Relaxed structures: Ba(110) on TiC(110) (rock salt structure)

The metal film is strained to fit the substrate, and the learned potential PET-MAD placed it. DFT then relaxed the substrate's upper half and the film's two nearest planes, with the rest of the film rigid.

The strained film alone (24 Ba atoms), relaxed in r2SCAN+rVV10:
24
Lattice="-9.1659 -4.3209 0 6.1106 -8.6417 0 0 0 32.0042" pbc="T T F"
Ba -3.907 -11.455 15.897
Ba 0.883 -9.186 15.932
Ba -2.826 -7.163 15.857
Ba -6.289 -4.851 15.902
Ba 1.795 -4.884 15.946
Ba -1.745 -2.828 15.892
Ba -1.557 -10.249 19.29
Ba -0.542 -5.935 19.31
Ba 0.483 -1.595 19.314
Ba -5.09 -8.03 19.354
Ba 3.058 -8.035 19.367
Ba -4.063 -3.705 19.361
Ba -3.853 -11.183 22.888
Ba 0.73 -9.022 22.888
Ba -2.834 -6.862 22.888
Ba -6.399 -4.702 22.888
Ba 1.749 -4.702 22.888
Ba -1.816 -2.541 22.888
Ba -1.561 -10.103 26.43
Ba -5.126 -7.942 26.43
Ba 3.022 -7.942 26.43
Ba -0.543 -5.782 26.43
Ba -4.107 -3.621 26.43
Ba 0.476 -1.461 26.43

The substrate's slab alone (48 C and 48 Ti atoms), relaxed in r2SCAN+rVV10:
96
Lattice="-9.1659 -4.3209 0 6.1106 -8.6417 0 0 0 32.0042" pbc="T T F"
C -3.056 -10.801 5.5
C -0.001 -10.801 5.5
C -6.112 -6.48 5.5
C -3.056 -6.48 5.5
C -0.001 -6.48 5.5
C 3.054 -6.48 5.5
C -3.056 -2.159 5.5
C -0.001 -2.159 5.5
Ti -3.055 -8.642 5.62
Ti 0.001 -8.642 5.62
Ti 3.056 -8.642 5.62
Ti -6.11 -4.321 5.62
Ti -3.055 -4.321 5.62
Ti 0.001 -4.321 5.62
Ti 3.056 -4.321 5.62
Ti 0.001 0 5.62
Ti -1.528 -10.802 6.975
C -4.583 -8.641 6.951
C -1.527 -8.641 6.951
C 1.528 -8.641 6.951
C 4.583 -8.641 6.951
Ti -4.583 -6.481 6.975
Ti -1.528 -6.481 6.975
Ti 1.527 -6.481 6.975
Ti 4.583 -6.481 6.975
C -7.638 -4.32 6.951
C -4.583 -4.32 6.951
C -1.527 -4.32 6.951
C 1.528 -4.32 6.951
Ti -4.583 -2.16 6.975
Ti -1.528 -2.16 6.975
Ti 1.527 -2.16 6.975
C -3.055 -10.802 8.559
C 0 -10.802 8.559
Ti -3.055 -8.642 8.559
Ti 0 -8.642 8.559
Ti 3.055 -8.642 8.559
C -6.111 -6.481 8.559
C -3.055 -6.481 8.559
C 0 -6.481 8.559
C 3.055 -6.481 8.559
Ti -6.111 -4.321 8.559
Ti -3.055 -4.321 8.559
Ti 0 -4.321 8.559
Ti 3.055 -4.321 8.559
C -3.055 -2.16 8.559
C 0 -2.161 8.559
Ti 0 0 8.559
Ti -1.528 -10.802 10.003
C -4.583 -8.642 10.026
C -1.527 -8.642 10.026
C 1.528 -8.642 10.026
C 4.583 -8.642 10.026
Ti -4.583 -6.481 10.003
Ti -1.528 -6.481 10.003
Ti 1.528 -6.481 10.003
Ti 4.583 -6.481 10.003
C -7.638 -4.321 10.026
C -4.583 -4.321 10.026
C -1.527 -4.321 10.026
C 1.528 -4.321 10.026
Ti -4.583 -2.16 10.003
Ti -1.528 -2.16 10.003
Ti 1.528 -2.16 10.003
C -3.055 -10.802 11.639
C 0 -10.802 11.639
Ti -3.055 -8.642 11.625
Ti 0 -8.642 11.625
Ti 3.055 -8.642 11.625
C -6.11 -6.481 11.639
C -3.055 -6.481 11.639
C 0 -6.481 11.639
C 3.055 -6.481 11.639
Ti -6.111 -4.321 11.625
Ti -3.055 -4.321 11.625
Ti 0 -4.321 11.625
Ti 3.055 -4.321 11.625
C -3.055 -2.16 11.639
C 0 -2.16 11.639
Ti 0 0 11.625
Ti -1.528 -10.802 12.959
Ti -4.583 -6.481 12.959
Ti -1.528 -6.481 12.959
Ti 1.528 -6.481 12.959
Ti 4.583 -6.481 12.959
Ti -4.583 -2.16 12.959
Ti -1.528 -2.16 12.959
Ti 1.528 -2.16 12.959
C -4.583 -8.642 13.075
C -1.527 -8.642 13.075
C 1.528 -8.642 13.075
C 4.583 -8.642 13.075
C -7.638 -4.321 13.075
C -4.583 -4.321 13.075
C -1.527 -4.321 13.075
C 1.528 -4.321 13.075

The strained film alone (24 Ba atoms), relaxed in r2SCAN+rVV10:
24
Lattice="-9.1659 -4.3209 0 6.1106 -8.6417 0 0 0 32.0042" pbc="T T F"
Ba -3.844 -10.911 15.504
Ba 0.738 -8.751 15.504
Ba -2.826 -6.59 15.504
Ba -6.391 -4.43 15.504
Ba 1.757 -4.43 15.504
Ba -1.808 -2.269 15.504
Ba -1.518 -9.824 18.948
Ba -5.082 -7.664 18.948
Ba 3.065 -7.664 18.948
Ba -0.499 -5.504 18.948
Ba -4.064 -3.343 18.948
Ba 0.519 -1.183 18.948
Ba -3.829 -10.918 22.513
Ba 0.755 -8.758 22.513
Ba -2.81 -6.598 22.513
Ba -6.375 -4.437 22.513
Ba 1.773 -4.437 22.513
Ba -1.792 -2.277 22.513
Ba -1.537 -9.838 26.055
Ba -5.101 -7.678 26.055
Ba 3.046 -7.678 26.055
Ba -0.519 -5.517 26.055
Ba -4.083 -3.357 26.055
Ba 0.5 -1.196 26.055
